Relaxed point defects in SnTa2O6 (C2/c)

Each is one defect in a periodic cell, named by the atoms that it adds and removes. Nearby atoms may have rearranged, and its site needn't be the most stable one. Unless it was free, the lattice is the bulk crystal's, which may come from another functional.

N in place of one O atom (NO47Sn8Ta16, charge +1), loosely relaxed in r2SCAN:
72
Lattice="8.5164 2.435 5.526 8.7482 2.435 -5.5831 0.1159 9.7402 -5.5546" pbc="T T T"
O 7.557 11.797 -8.835
O 6.313 9.539 -7.973
Sn 8.775 6.18 -6.976
Sn 8.771 11.027 -6.968
Ta 5.837 8.508 -6.486
O 3.901 9.434 -6.4
O 12.553 11.873 -6.414
O 7.488 7.677 -6.095
O 11.254 9.542 -5.972
O 6.222 5.096 -5.181
O 1.256 9.291 -5.162
O 6.25 9.933 -5.18
O 14.934 12.403 -5.248
O 9.997 6.894 -5.072
O 10.021 11.811 -5.111
O 13.593 10.065 -4.76
Ta 11.669 6.13 -4.655
O 4.887 7.619 -4.744
Ta 11.67 11.005 -4.68
Ta 3.042 8.544 -4.642
Sn 8.707 8.424 -4.225
Sn 8.703 3.582 -4.097
Ta 14.422 13.42 -3.765
Ta 5.758 6.122 -3.692
Ta 14.407 8.576 -3.72
Ta 5.817 10.987 -3.673
O 12.512 12.497 -3.656
O 3.836 5.185 -3.61
O 12.481 7.63 -3.644
O 3.813 10.045 -3.634
O 16.078 9.368 -3.35
O 7.421 6.928 -3.323
O 11.19 5.079 -3.182
O 2.537 7.513 -3.182
O 11.16 9.972 -3.196
N 7.593 11.666 -3.15
O 6.201 4.668 -2.401
O 14.817 7.109 -2.423
O 6.123 9.482 -2.432
O 9.94 2.795 -2.312
O 1.287 5.273 -2.26
O 9.923 7.703 -2.292
O 4.912 2.134 -1.95
O 13.522 4.557 -1.971
O 13.515 9.443 -1.992
Ta 11.598 3.619 -1.89
Ta 2.966 6.044 -1.859
O 4.878 6.981 -1.95
Ta 11.58 8.522 -1.914
Ta 3.073 1.241 -1.848
Sn 8.66 6.194 -1.416
Sn 8.655 11.435 -1.396
Ta 14.277 6.095 -0.958
Ta 5.736 3.643 -0.903
O 12.42 7.008 -0.868
Ta 5.709 8.477 -0.926
O 3.794 4.552 -0.831
O 7.408 7.725 -0.56
O 7.387 2.805 -0.511
O 2.531 2.213 -0.364
O 11.115 4.67 -0.421
O 15.985 5.323 -0.442
O 11.065 9.547 -0.443
O 6.14 5.092 0.378
O 9.859 6.91 0.488
O 13.455 5.181 0.797
O 4.88 2.748 0.854
Ta 11.531 6.121 0.887
Sn 8.601 3.484 1.365
Sn 8.613 8.43 1.351
O 11.077 5.104 2.378
O 9.883 2.87 3.221

N in place of one O atom (NO47Sn8Ta16, atomic moments summing to 0.7 μB), loosely relaxed in r2SCAN:
72
Lattice="8.5164 2.435 5.526 8.7482 2.435 -5.5831 0.1159 9.7402 -5.5546" pbc="T T T"
O 7.56 11.779 -8.866
O 6.308 9.529 -7.974
Sn 8.775 6.17 -6.99
Sn 8.76 11.041 -6.97
Ta 5.838 8.502 -6.477
O 3.902 9.428 -6.4
O 12.544 11.863 -6.423
O 7.496 7.669 -6.105
O 11.244 9.534 -5.988
O 6.237 5.067 -5.187
O 6.258 9.926 -5.195
O 14.904 12.378 -5.235
O 9.995 6.899 -5.083
O 1.315 9.329 -5.101
O 10.009 11.797 -5.097
O 4.922 7.605 -4.753
O 13.583 10.05 -4.774
Ta 11.667 6.12 -4.675
Ta 3.018 8.559 -4.655
Ta 11.661 10.991 -4.688
Sn 8.713 3.557 -4.172
Sn 8.71 8.413 -4.221
Ta 14.414 13.414 -3.754
Ta 5.761 6.116 -3.716
O 12.483 7.615 -3.653
Ta 14.404 8.566 -3.731
Ta 5.824 11.008 -3.69
O 12.497 12.481 -3.657
O 3.843 5.175 -3.625
O 3.802 10.028 -3.62
O 16.075 9.361 -3.36
O 7.429 6.915 -3.332
O 11.182 5.069 -3.204
O 2.532 7.496 -3.193
O 11.166 9.948 -3.209
N 7.528 11.738 -3.238
O 6.189 4.667 -2.409
O 14.818 7.114 -2.425
O 6.147 9.499 -2.427
O 9.925 2.804 -2.297
O 1.291 5.255 -2.27
O 9.93 7.688 -2.297
O 4.906 2.124 -1.965
O 13.515 4.554 -1.986
O 4.88 6.983 -1.967
O 13.515 9.437 -2.001
Ta 3.021 1.208 -1.867
Ta 11.595 3.604 -1.913
Ta 2.962 6.047 -1.882
Ta 11.593 8.5 -1.909
Sn 8.625 11.231 -1.474
Sn 8.656 6.175 -1.426
Ta 14.324 6.056 -0.97
Ta 5.721 3.63 -0.924
O 12.428 6.997 -0.875
Ta 5.707 8.476 -0.94
O 3.79 4.555 -0.846
O 7.393 7.7 -0.558
O 7.386 2.822 -0.547
O 16.009 5.275 -0.505
O 2.509 2.223 -0.392
O 11.124 4.668 -0.44
O 11.094 9.533 -0.441
O 6.132 5.077 0.374
O 9.87 6.91 0.476
O 4.851 2.743 0.82
O 13.464 5.17 0.781
Ta 11.539 6.109 0.864
Sn 8.607 8.425 1.336
Sn 8.591 3.513 1.371
O 11.085 5.084 2.356
O 9.859 2.838 3.247

N in place of one O atom (NO119Sn20Ta40, charge -1), loosely relaxed in r2SCAN:
180
Lattice="8.4005 2.435 11.0806 -8.8641 2.435 11.1377 -0.2318 -9.7402 11.1092" pbc="T T T"
O 1.161 0.391 3.307
Sn -0.095 -1.127 4.173
O -1.361 0.385 5.043
O 1.121 -0.389 6.077
O -3.901 0.307 6.395
Ta 2.791 -1.187 6.454
Sn -0.152 -3.75 6.944
Sn -0.148 1.125 6.947
Ta -3.092 -1.176 7.443
O 3.616 0.304 7.497
O -1.416 -0.389 7.816
O 2.308 -2.231 7.935
O -2.663 -2.64 8.735
O 1.065 -4.485 8.849
O 1.067 0.387 8.854
Ta 2.733 -3.687 9.23
O -3.971 -0.307 9.171
Ta 2.735 1.185 9.23
Sn -0.2 -6 9.723
Sn -0.207 -1.132 9.719
Ta -3.146 -3.687 10.21
Ta -3.141 1.207 10.23
O 3.562 -0.305 10.272
O -5.081 2.124 10.303
O -1.477 -4.486 10.591
O -1.479 0.371 10.592
O 2.257 -2.636 10.709
O -6.386 -0.21 10.735
O 2.264 2.233 10.71
O -2.723 -2.238 11.516
O 5.905 0.199 11.484
O 1.016 -5.257 11.623
O 1.009 -0.39 11.623
O -7.64 2.031 11.659
O -4.024 -4.569 11.948
O 4.599 -2.128 11.919
Ta 2.685 -6.066 12.009
Ta 2.676 -1.185 12.008
O -4.041 0.296 11.95
Ta -5.958 1.253 12.046
Sn -0.264 -8.621 12.499
Sn -0.255 -3.749 12.493
Sn -0.277 1.124 12.485
Ta -3.196 -6.057 12.989
Ta -3.211 -1.185 12.989
O 3.502 0.306 13.049
Ta 5.424 1.251 12.962
O 3.503 -4.565 13.051
O -5.128 -2.133 13.078
O -5.198 2.716 13.097
O 7.091 2.046 13.343
O -1.528 -5.259 13.366
O -1.544 -0.383 13.371
O 2.188 -7.1 13.489
O 2.197 -2.233 13.485
O -6.449 0.184 13.513
O 2.197 2.64 13.485
O -2.777 -7.512 14.287
O -2.782 -2.635 14.29
O 5.848 -0.202 14.261
O -2.818 2.213 14.283
O 0.955 -4.482 14.405
O -7.682 -2.06 14.433
O 0.953 0.383 14.404
O -4.065 -5.176 14.726
O 4.54 -2.732 14.695
O -4.096 -0.315 14.728
O 4.545 2.13 14.694
Ta 2.613 -8.569 14.774
Ta 2.625 -3.687 14.786
Ta -6.016 -1.254 14.814
Ta 2.615 1.19 14.784
Sn -0.317 -5.992 15.279
Sn -0.326 -1.124 15.272
Ta 5.369 -1.246 15.743
Ta -3.262 -8.555 15.769
O 3.446 -5.176 15.826
Ta -3.258 -3.682 15.771
O 3.445 -0.305 15.824
Ta -3.271 1.181 15.764
O -5.184 -2.742 15.856
O -5.198 2.125 15.862
O -1.588 -4.477 16.147
O 7.035 -2.053 16.117
O -1.604 0.377 16.151
O 2.139 -7.507 16.261
O -6.486 -5.068 16.295
O 2.143 -2.635 16.261
O -6.498 -0.206 16.293
O 2.152 2.228 16.268
O 5.78 -4.673 17.032
O 5.788 0.2 17.044
O -2.834 -7.101 17.063
O -2.839 -2.231 17.069
O -2.851 2.631 17.065
O 0.896 -5.255 17.181
O -7.738 -2.823 17.21
O 0.894 -0.387 17.179
O 4.485 -7.001 17.471
O -4.144 -4.565 17.504
O 4.484 -2.132 17.472
O -4.158 0.302 17.507
Ta 2.562 -6.063 17.555
Ta -6.07 -3.623 17.594
Ta 2.563 -1.181 17.56
Ta 2.55 3.691 17.558
Sn -0.379 1.131 18.047
Sn -0.377 -3.747 18.061
Ta -3.319 -6.059 18.548
Ta 5.311 -3.626 18.509
Ta -3.32 -1.184 18.549
Ta -3.321 3.686 18.542
O -5.239 -6.999 18.638
O 3.389 -4.568 18.601
O -5.251 -2.125 18.631
O 3.391 0.303 18.6
O -1.651 -5.258 18.917
O 6.979 -2.827 18.891
O -1.657 -0.38 18.925
O 2.085 -7.104 19.04
O 2.086 -2.236 19.037
O 2.083 2.636 19.041
O -6.548 -4.666 19.073
O -2.896 -7.515 19.836
O 5.733 -5.076 19.811
O -2.915 -2.63 19.844
O -2.905 2.23 19.841
O -7.795 -6.922 20
O 0.841 -4.487 19.954
O 0.844 0.38 19.956
O 4.428 -7.613 20.249
O 4.431 -2.743 20.248
O -4.201 -5.178 20.279
Ta 2.509 -3.689 20.335
O -4.209 -0.302 20.281
Ta 2.508 1.191 20.341
Ta -6.127 -6.127 20.368
Sn -0.431 -5.991 20.848
Sn -0.43 -1.127 20.83
Sn -0.432 3.74 20.829
Ta 5.257 -6.123 21.29
Ta -3.382 -3.689 21.327
Ta -3.379 1.185 21.321
O 3.337 -5.176 21.38
O -5.31 -2.736 21.405
O 3.339 -0.306 21.382
O 6.921 -6.925 21.671
O -1.706 -4.468 21.661
O -1.712 0.384 21.701
O -6.615 -5.074 21.844
O 2.036 -2.635 21.81
O -2.948 -7.117 22.606
O 5.68 -4.672 22.59
O -2.958 -2.229 22.623
O 0.794 -5.251 22.72
O 0.782 -0.388 22.737
O 4.374 -7.001 23.025
O -4.272 -4.549 23.04
Ta 2.447 -6.049 23.116
Ta 2.449 -1.19 23.114
Sn -0.523 -3.749 23.636
Sn -0.492 1.124 23.606
Ta -3.383 -6.016 24.118
Ta -3.438 -1.181 24.1
O 3.283 -4.564 24.159
N -1.738 -5.255 24.494
O -1.772 -0.38 24.48
O 1.995 -2.223 24.605
O -3.017 -2.616 25.408
O 0.76 -4.481 25.525
O -4.341 -5.177 25.842
Ta 2.404 -3.685 25.899
Sn -0.631 -5.998 26.249
Sn -0.554 -1.13 26.382
O 3.228 -5.176 26.943
Ta -3.489 -3.7 26.864
O -1.831 -4.482 27.291
O 0.682 -5.232 28.322
Sn -0.618 -3.753 29.146
O -1.889 -5.262 30.037
